Relaxed structures from a DFT study of an N vacancy near the interface of pseudomorphic Al0.25Ga0.75N on GaN(0001)

They can include metastable forms and reference structures, such as a clean host or a free molecule. Learned potentials proposed many of the starting structures, and made any amorphous part.

A periodic cell (Al40Ga280N319, charge -1), relaxed in HSE06:
639
Lattice="12.7344 11.0283 0 -12.7344 11.0283 0 0 0 25.7721" pbc="T T T"
N 0.001 1.842 0.707
N -4.776 4.596 0.71
N -1.589 4.595 0.708
N 1.59 4.595 0.708
N 4.779 4.596 0.713
N -6.366 7.353 0.667
N -3.182 7.355 0.712
N 0.001 7.354 0.669
N 3.185 7.356 0.715
N 6.369 7.354 0.671
N -11.14 10.11 0.707
N -7.96 10.109 0.708
N -4.771 10.109 0.714
N -1.592 10.109 0.715
N 1.595 10.11 0.714
N 4.774 10.11 0.714
N 7.962 10.11 0.711
N 11.142 10.11 0.705
N -9.55 12.868 0.663
N -6.365 12.869 0.713
N -3.181 12.868 0.672
N 0.002 12.87 0.714
N 3.185 12.868 0.669
N 6.368 12.871 0.711
N 9.552 12.868 0.663
N -4.774 15.624 0.716
N -1.588 15.624 0.713
N 1.591 15.624 0.711
N 4.778 15.624 0.711
N -3.182 18.384 0.712
N 0.001 18.383 0.663
N 3.185 18.384 0.708
Ga -3.182 3.672 1.331
Ga 0.001 3.677 1.343
Ga 3.184 3.671 1.331
Ga -4.779 6.437 1.334
Ga -1.586 6.436 1.334
Ga 1.588 6.436 1.333
Ga 4.781 6.437 1.335
Ga -9.55 9.192 1.343
Ga -6.367 9.186 1.333
Ga -3.183 9.191 1.349
Ga 0.001 9.185 1.337
Ga 6.368 9.187 1.335
Ga 9.553 9.193 1.343
Ga -11.137 11.952 1.329
Ga -7.963 11.951 1.331
Ga -4.77 11.951 1.336
Ga -1.595 11.951 1.337
Ga 1.598 11.951 1.337
Ga 4.772 11.952 1.335
Ga 7.965 11.952 1.332
Ga 11.139 11.951 1.329
Ga -6.366 14.705 1.347
Ga -3.182 14.7 1.337
Ga 0.002 14.706 1.348
Ga 3.185 14.701 1.334
Ga 6.368 14.706 1.346
Ga -4.779 17.466 1.336
Ga -1.585 17.466 1.332
Ga 1.588 17.467 1.331
Ga 4.781 17.466 1.332
Ga 0.001 20.215 1.329
Ga 3.184 9.191 1.35
N -3.186 3.675 3.289
N -0.002 3.677 3.297
N 3.182 3.674 3.29
N -4.779 6.435 3.292
N -1.592 6.435 3.292
N 1.588 6.434 3.292
N 4.775 6.434 3.294
N -9.552 9.19 3.297
N -6.368 9.188 3.291
N -3.185 9.19 3.303
N -0.001 9.188 3.295
N 3.182 9.19 3.303
N 6.365 9.188 3.293
N 9.548 9.19 3.297
N -11.143 11.948 3.288
N -7.962 11.948 3.29
N -4.775 11.948 3.294
N -1.595 11.948 3.296
N 1.592 11.948 3.295
N 4.772 11.948 3.293
N 7.958 11.949 3.29
N 11.138 11.949 3.287
N -6.369 14.704 3.301
N -3.185 14.701 3.295
N -0.001 14.704 3.302
N 3.182 14.702 3.293
N 6.366 14.705 3.3
N -4.779 17.462 3.294
N -1.592 17.461 3.29
N 1.589 17.462 3.289
N 4.776 17.463 3.291
N -0.002 20.216 3.287
Ga -0.002 1.837 3.924
Ga -4.776 4.596 3.929
Ga -1.595 4.596 3.927
Ga 1.591 4.595 3.927
Ga 4.773 4.594 3.93
Ga 3.182 7.35 3.932
Ga -6.369 7.353 3.933
Ga -3.185 7.351 3.931
Ga -0.001 7.351 3.934
Ga 6.364 7.351 3.934
Ga -11.145 10.109 3.924
Ga -7.96 10.11 3.927
Ga -4.779 10.11 3.932
Ga -1.593 10.109 3.933
Ga 1.589 10.109 3.933
Ga 4.774 10.109 3.931
Ga 7.956 10.11 3.927
Ga 11.141 10.109 3.923
Ga -9.553 12.866 3.929
Ga -6.369 12.865 3.93
Ga -3.186 12.865 3.936
Ga -0.002 12.865 3.932
Ga 3.182 12.866 3.934
Ga 6.365 12.866 3.929
Ga 9.548 12.867 3.928
Ga -4.777 15.623 3.932
Ga -1.594 15.623 3.93
Ga 1.591 15.624 3.929
Ga 4.773 15.624 3.929
Ga -3.186 18.379 3.928
Ga -0.002 18.379 3.928
Ga 3.182 18.379 3.926
N -0.006 1.837 5.88
N -4.78 4.596 5.886
N -1.597 4.596 5.883
N 1.589 4.594 5.883
N 4.771 4.593 5.887
N -0.003 7.35 5.89
N 3.179 7.349 5.889
N 6.362 7.349 5.89
N -6.371 7.352 5.888
N -3.188 7.351 5.888
N -11.147 10.106 5.88
N -7.962 10.108 5.882
N -4.78 10.108 5.889
N -1.595 10.107 5.89
N 1.587 10.107 5.889
N 4.771 10.108 5.888
N 7.953 10.108 5.884
N 11.136 10.107 5.878
N -9.555 12.864 5.884
N -6.372 12.864 5.887
N -3.188 12.863 5.891
N -0.004 12.863 5.889
N 3.179 12.865 5.889
N 6.361 12.865 5.885
N 9.543 12.867 5.882
N -4.781 15.62 5.889
N -1.597 15.62 5.886
N 1.588 15.621 5.886
N 4.771 15.623 5.886
N -3.189 18.377 5.884
N -0.005 18.376 5.882
N 3.18 18.377 5.883
Ga -3.188 3.676 6.522
Ga -0.004 3.677 6.518
Ga 3.179 3.674 6.523
Ga -4.78 6.433 6.526
Ga -1.596 6.432 6.526
Ga 1.588 6.429 6.527
Ga 4.77 6.428 6.528
Ga -9.553 9.188 6.518
Ga -6.373 9.191 6.527
Ga -3.189 9.189 6.528
Ga -0.004 9.188 6.528
Ga 3.179 9.187 6.527
Ga 6.362 9.188 6.524
Ga 9.545 9.187 6.519
Ga -11.149 11.945 6.517
Ga -7.964 11.945 6.523
Ga -4.782 11.945 6.529
Ga -1.596 11.945 6.527
Ga 1.587 11.945 6.526
Ga 4.771 11.945 6.525
Ga 7.953 11.945 6.521
Ga 11.135 11.945 6.513
Ga -6.374 14.701 6.529
Ga -3.189 14.702 6.526
Ga -0.004 14.702 6.524
Ga 3.18 14.704 6.525
Ga 6.363 14.704 6.524
Ga -4.78 17.458 6.524
Ga -1.597 17.458 6.521
Ga 1.588 17.46 6.521
Ga 4.771 17.461 6.524
Ga -0.007 20.215 6.513
N -3.191 3.676 8.476
N -0.006 3.679 8.473
N 3.176 3.672 8.476
N -4.782 6.434 8.482
N -1.598 6.433 8.481
N 1.586 6.426 8.482
N 4.767 6.425 8.484
N -9.552 9.186 8.472
N -6.376 9.191 8.482
N -3.191 9.189 8.485
N -0.005 9.185 8.483
N 3.177 9.185 8.484
N 6.359 9.185 8.479
N 9.54 9.184 8.475
N -11.154 11.942 8.47
N -7.967 11.944 8.476
N -4.786 11.945 8.485
N -1.598 11.943 8.482
N 1.586 11.943 8.482
N 4.768 11.944 8.479
N 7.948 11.944 8.475
N 11.127 11.942 8.464
N -6.377 14.698 8.488
N -3.191 14.699 8.48
N -0.005 14.701 8.482
N 3.179 14.703 8.48
N 6.361 14.703 8.481
N -4.783 17.455 8.478
N -1.601 17.455 8.475
N 1.587 17.458 8.475
N 4.771 17.46 8.479
N -0.013 20.21 8.464
Ga -0.018 1.837 9.095
Ga -4.78 4.596 9.12
Ga -1.599 4.594 9.118
Ga 1.589 4.588 9.124
Ga 4.762 4.587 9.129
Ga -3.189 7.35 9.122
Ga -0.004 7.346 9.122
Ga 3.176 7.344 9.124
Ga 6.359 7.346 9.117
Ga -6.374 7.354 9.121
Ga -11.153 10.097 9.095
Ga -7.967 10.112 9.124
Ga -4.785 10.108 9.125
Ga -1.596 10.106 9.123
Ga 1.585 10.105 9.122
Ga 4.769 10.106 9.119
Ga 7.949 10.106 9.115
Ga 11.134 10.106 9.106
Ga -9.56 12.862 9.111
Ga -6.381 12.859 9.13
Ga -3.192 12.862 9.119
Ga -0.006 12.862 9.12
Ga 3.177 12.864 9.117
Ga 6.359 12.863 9.117
Ga 9.54 12.865 9.109
Ga -4.783 15.618 9.12
Ga -1.6 15.619 9.118
Ga 1.587 15.622 9.118
Ga 4.769 15.624 9.119
Ga -3.192 18.374 9.115
Ga -0.008 18.374 9.109
Ga 3.178 18.378 9.117
N -0.034 1.84 11.038
N -11.16 10.082 11.038
N -4.781 4.6 11.075
N -1.602 4.596 11.072
N 1.594 4.582 11.081
N 4.754 4.581 11.087
N -3.189 7.348 11.078
N -0.001 7.342 11.075
N 3.175 7.341 11.079
N 6.357 7.344 11.069
N -6.376 7.359 11.075
N -7.969 10.119 11.081
N -4.788 10.107 11.08
N -1.594 10.104 11.079
N 1.583 10.105 11.078
N 4.769 10.106 11.074
N 7.945 10.107 11.069
N 11.13 10.104 11.059
N -9.573 12.854 11.058
N -6.389 12.854 11.088
N -3.193 12.859 11.071
N -0.006 12.859 11.076
N 3.176 12.864 11.069
N 6.356 12.864 11.072
N 9.532 12.867 11.059
N -4.782 15.617 11.075
N -1.602 15.616 11.073
N 1.588 15.622 11.073
N 4.767 15.626 11.075
N -3.194 18.371 11.07
N -0.011 18.368 11.059
N 3.177 18.375 11.072
Ga -11.184 11.925 11.649
Ga 3.171 3.642 11.746
Ga -3.191 3.673 11.713
Ga -0.007 3.669 11.702
Ga -4.786 6.439 11.719
Ga -1.595 6.43 11.719
Ga 1.587 6.416 11.729
Ga 4.768 6.422 11.72
Ga -9.561 9.191 11.701
Ga -6.384 9.197 11.729
Ga -3.192 9.189 11.709
Ga -0.004 9.178 11.72
Ga 3.177 9.181 11.706
Ga 6.358 9.181 11.713
Ga 9.539 9.185 11.697
Ga -4.787 11.945 11.722
Ga -1.601 11.943 11.717
Ga 1.588 11.944 11.716
Ga 4.765 11.945 11.714
Ga 7.949 11.946 11.71
Ga 11.121 11.944 11.7
Ga -7.995 11.954 11.746
Ga -6.377 14.698 11.711
Ga -3.192 14.695 11.717
Ga -0.006 14.701 11.703
Ga 3.178 14.701 11.715
Ga 6.361 14.705 11.703
Ga -4.786 17.455 11.715
Ga -1.6 17.455 11.711
Ga 1.583 17.462 11.712
Ga 4.77 17.465 11.717
Ga -0.016 20.206 11.7
N -0.003 3.671 13.645
N -9.558 9.195 13.644
N 9.533 9.182 13.642
N -11.215 11.908 13.563
N -6.369 14.701 13.65
N -0.001 14.701 13.65
N -3.191 3.644 13.673
N 3.175 3.579 13.72
N -1.564 6.448 13.677
N 1.566 6.42 13.69
N 4.799 6.438 13.674
N -4.815 6.462 13.679
N 0 9.141 13.68
N -6.39 9.177 13.69
N -3.19 9.191 13.655
N 3.179 9.181 13.653
N 6.357 9.151 13.671
N -8.048 11.99 13.721
N -4.756 11.964 13.675
N -1.623 11.957 13.675
N 1.619 11.959 13.675
N 4.737 11.962 13.673
N 7.97 11.963 13.668
N 11.071 11.954 13.652
N -3.187 14.662 13.674
N 3.182 14.67 13.674
N 6.362 14.708 13.65
N -4.812 17.473 13.672
N -1.573 17.467 13.669
N 1.557 17.479 13.672
N 4.801 17.485 13.676
N -0.033 20.16 13.652
Ga -0.041 1.827 14.272
Ga -4.782 4.602 14.293
Ga -1.587 4.588 14.294
Ga 1.604 4.551 14.333
Ga 4.771 4.575 14.309
Al 0.008 7.332 14.286
Ga 3.183 7.34 14.299
Al 6.361 7.346 14.28
Al -6.378 7.372 14.286
Ga -3.184 7.354 14.296
Ga -11.175 10.083 14.272
Ga -7.99 10.143 14.334
Ga -4.783 10.113 14.3
Ga -1.593 10.1 14.296
Ga 1.592 10.101 14.294
Ga 4.768 10.104 14.293
Ga 7.95 10.107 14.288
Ga 11.124 10.103 14.28
Al -9.714 12.774 14.333
Ga -6.385 12.871 14.31
Al -3.188 12.86 14.282
Ga -0.002 12.865 14.293
Al 3.18 12.867 14.278
Ga 6.357 12.871 14.291
Al 9.531 12.866 14.274
Ga -4.781 15.617 14.297
Ga -1.595 15.615 14.293
Ga 1.588 15.625 14.291
Ga 4.774 15.63 14.293
Ga -3.191 18.378 14.29
Al -0.014 18.37 14.274
Ga 3.178 18.394 14.293
N -0.077 1.871 16.216
N -4.804 4.594 16.248
N -1.54 4.577 16.248
N 4.885 4.646 16.243
N 0.029 7.32 16.18
N -6.376 7.394 16.18
N 6.384 7.377 16.172
N -11.154 10.03 16.217
N 1.626 10.09 16.25
N 4.743 10.096 16.249
N 7.986 10.102 16.244
N 11.093 10.087 16.235
N -6.266 12.932 16.243
N -3.147 12.863 16.174
N 0.014 12.902 16.248
N 3.185 12.872 16.172
N 6.358 12.911 16.247
N 9.526 12.873 16.166
N -1.55 15.602 16.247
N 1.57 15.615 16.247
N 4.809 15.62 16.248
N -3.18 18.419 16.245
N -0.011 18.365 16.166
N 3.193 18.439 16.247
N 1.66 4.481 16.283
N -3.175 7.387 16.25
N 3.19 7.386 16.253
N -4.737 10.095 16.254
N -1.609 10.08 16.252
N -8.022 10.226 16.283
N -4.769 15.622 16.251
Ga -11.057 11.999 16.582
Al 0.035 3.648 16.838
Ga -3.173 3.673 16.843
Ga -4.789 6.46 16.849
Al -9.558 9.239 16.838
Al -3.18 9.189 16.85
Al 3.184 9.186 16.85
Al 9.545 9.193 16.842
Ga 11.116 11.947 16.842
Ga 7.958 11.96 16.849
Al -6.33 14.723 16.85
Al 0.011 14.708 16.846
Ga 3.189 14.705 16.849
Al 6.37 14.715 16.845
Ga -1.586 17.461 16.849
Ga 1.59 17.484 16.844
Ga -0.018 20.204 16.842
Ga 3.41 3.501 16.912
Ga -1.573 6.429 16.852
Ga 1.626 6.372 16.855
Ga 4.801 6.46 16.856
Ga 0.014 9.159 16.851
Ga 6.371 9.194 16.852
Ga -6.4 9.25 16.855
Ga -1.578 11.945 16.853
Ga -4.735 11.953 16.857
Ga 1.606 11.95 16.852
Ga 4.766 11.956 16.851
Ga -7.995 12.231 16.913
Ga -3.167 14.692 16.852
Ga -4.775 17.475 16.851
Ga 4.783 17.486 16.851
N 0.011 3.682 18.734
N -9.541 9.2 18.734
N -3.176 9.192 18.743
N 3.189 9.193 18.743
N 9.552 9.196 18.736
N -11.065 11.993 18.695
N -6.346 14.715 18.75
N 0.01 14.708 18.74
N 6.371 14.711 18.738
N -3.178 3.644 18.803
N -4.804 6.458 18.807
N -1.553 6.452 18.81
N 1.569 6.453 18.811
N 4.822 6.468 18.817
N -6.36 9.161 18.811
N 0.008 9.151 18.809
N 6.373 9.163 18.811
N -4.72 11.97 18.818
N -1.609 11.966 18.811
N 1.633 11.968 18.81
N 4.747 11.971 18.809
N 7.995 11.973 18.808
N 11.115 11.968 18.802
N -3.169 14.669 18.813
N 3.19 14.672 18.808
N -4.799 17.489 18.812
N -1.553 17.485 18.808
N 1.565 17.488 18.803
N 4.811 17.488 18.809
N 0.001 20.189 18.802
N 3.205 3.67 18.877
N -7.952 11.969 18.878
Ga 0.041 1.836 19.353
Ga -4.775 4.597 19.405
Ga -1.572 4.587 19.403
Ga 1.598 4.593 19.409
Ga 4.805 4.607 19.43
Al 0.01 7.349 19.407
Al -6.363 7.362 19.405
Ga -3.176 7.361 19.41
Ga 3.192 7.36 19.413
Al 6.377 7.363 19.415
Ga -11.125 10.148 19.353
Ga -7.957 10.116 19.41
Ga -4.762 10.111 19.413
Ga -1.59 10.105 19.411
Ga 1.604 10.106 19.412
Ga 4.773 10.11 19.412
Ga 7.971 10.114 19.41
Ga 11.141 10.112 19.403
Al -9.533 12.876 19.398
Ga -6.34 12.884 19.431
Al -3.167 12.869 19.415
Ga 0.011 12.878 19.412
Al 3.19 12.872 19.41
Ga 6.372 12.881 19.41
Al 9.561 12.871 19.404
Ga -4.766 15.627 19.415
Ga -1.574 15.625 19.412
Ga 1.593 15.629 19.407
Ga 4.787 15.629 19.408
Ga -3.176 18.396 19.41
Al 0.007 18.392 19.404
Ga 3.186 18.405 19.403
N 0.012 1.875 21.337
N -6.361 7.356 21.299
N 0.006 7.355 21.3
N 6.376 7.36 21.306
N -11.105 10.104 21.337
N -9.548 12.868 21.302
N -3.171 12.87 21.307
N 3.189 12.871 21.301
N 9.556 12.871 21.296
N 0.006 18.386 21.296
N -4.803 4.58 21.366
N -1.554 4.577 21.366
N 1.561 4.583 21.377
N 4.825 4.587 21.39
N -3.177 7.391 21.37
N 3.19 7.394 21.375
N -7.984 10.089 21.377
N -4.736 10.094 21.375
N -1.617 10.093 21.372
N 1.629 10.094 21.372
N 4.748 10.096 21.372
N 7.997 10.097 21.37
N 11.114 10.095 21.364
N -6.349 12.913 21.39
N 0.008 12.908 21.372
N 6.371 12.909 21.37
N -4.794 15.612 21.377
N -1.55 15.61 21.372
N 1.566 15.61 21.368
N 4.812 15.61 21.369
N -3.176 18.424 21.371
N 3.187 18.423 21.365
Ga -3.178 3.672 21.966
Al 0.007 3.672 21.959
Ga 3.19 3.671 21.96
Ga -4.779 6.441 21.968
Ga -1.578 6.437 21.967
Ga 1.589 6.438 21.972
Ga 4.791 6.445 21.978
Al -9.551 9.2 21.959
Ga -6.363 9.186 21.971
Al -3.178 9.192 21.973
Ga 0.006 9.182 21.972
Al 3.189 9.193 21.974
Ga 6.373 9.188 21.973
Al 9.558 9.197 21.97
Ga -11.13 11.956 21.959
Ga -7.96 11.956 21.96
Ga -4.757 11.954 21.978
Ga -1.59 11.953 21.974
Ga 1.606 11.954 21.973
Ga 4.773 11.956 21.972
Ga 7.974 11.958 21.968
Ga 11.149 11.959 21.952
Al -6.354 14.712 21.985
Ga -3.173 14.7 21.975
Al 0.008 14.709 21.973
Ga 3.189 14.701 21.97
Al 6.372 14.71 21.97
Ga -4.774 17.472 21.974
Ga -1.577 17.473 21.969
Ga 1.59 17.472 21.966
Ga 4.786 17.474 21.966
Ga 0.012 20.221 21.952
N -3.181 3.64 23.926
N 3.189 3.64 23.927
N 0.002 3.675 23.859
N -4.806 6.455 23.928
N -1.553 6.454 23.928
N 1.561 6.457 23.932
N 4.814 6.459 23.936
N -9.551 9.194 23.859
N -6.362 9.153 23.931
N -3.179 9.192 23.869
N 0.004 9.153 23.931
N 3.187 9.194 23.87
N 6.371 9.155 23.932
N 9.554 9.194 23.866
N -11.106 11.969 23.923
N -7.988 11.97 23.927
N -4.733 11.968 23.936
N -1.62 11.969 23.933
N 1.63 11.97 23.931
N 4.745 11.971 23.93
N 7.996 11.971 23.928
N 11.113 11.972 23.918
N -6.359 14.709 23.878
N -3.177 14.667 23.934
N 0.005 14.707 23.868
N 3.187 14.668 23.929
N 6.37 14.708 23.865
N -4.805 17.486 23.933
N -1.553 17.485 23.929
N 1.561 17.484 23.926
N 4.813 17.485 23.927
N 0.005 20.183 23.918
Ga 0.004 1.844 24.523
Ga -4.776 4.595 24.527
Ga -1.583 4.593 24.524
Ga 1.591 4.592 24.522
Ga 4.782 4.596 24.529
Al -6.364 7.355 24.538
Ga -3.18 7.358 24.528
Al 0.003 7.353 24.539
Ga 3.186 7.36 24.532
Al 6.371 7.356 24.542
Ga -11.136 10.111 24.523
Ga -7.962 10.111 24.522
Ga -4.767 10.108 24.531
Ga -1.592 10.108 24.532
Ga 1.599 10.109 24.532
Ga 4.774 10.11 24.531
Ga 7.967 10.111 24.528
Ga 11.144 10.112 24.519
Al -9.547 12.869 24.531
Ga -6.363 12.873 24.529
Al -3.178 12.868 24.543
Ga 0.004 12.874 24.532
Al 3.187 12.87 24.54
Ga 6.371 12.875 24.528
Al 9.556 12.869 24.532
Ga -4.773 15.625 24.535
Ga -1.582 15.625 24.53
Ga 1.592 15.625 24.529
Ga 4.783 15.625 24.527
Ga -3.179 18.39 24.529
Al 0.004 18.386 24.533
Ga 3.186 18.391 24.524
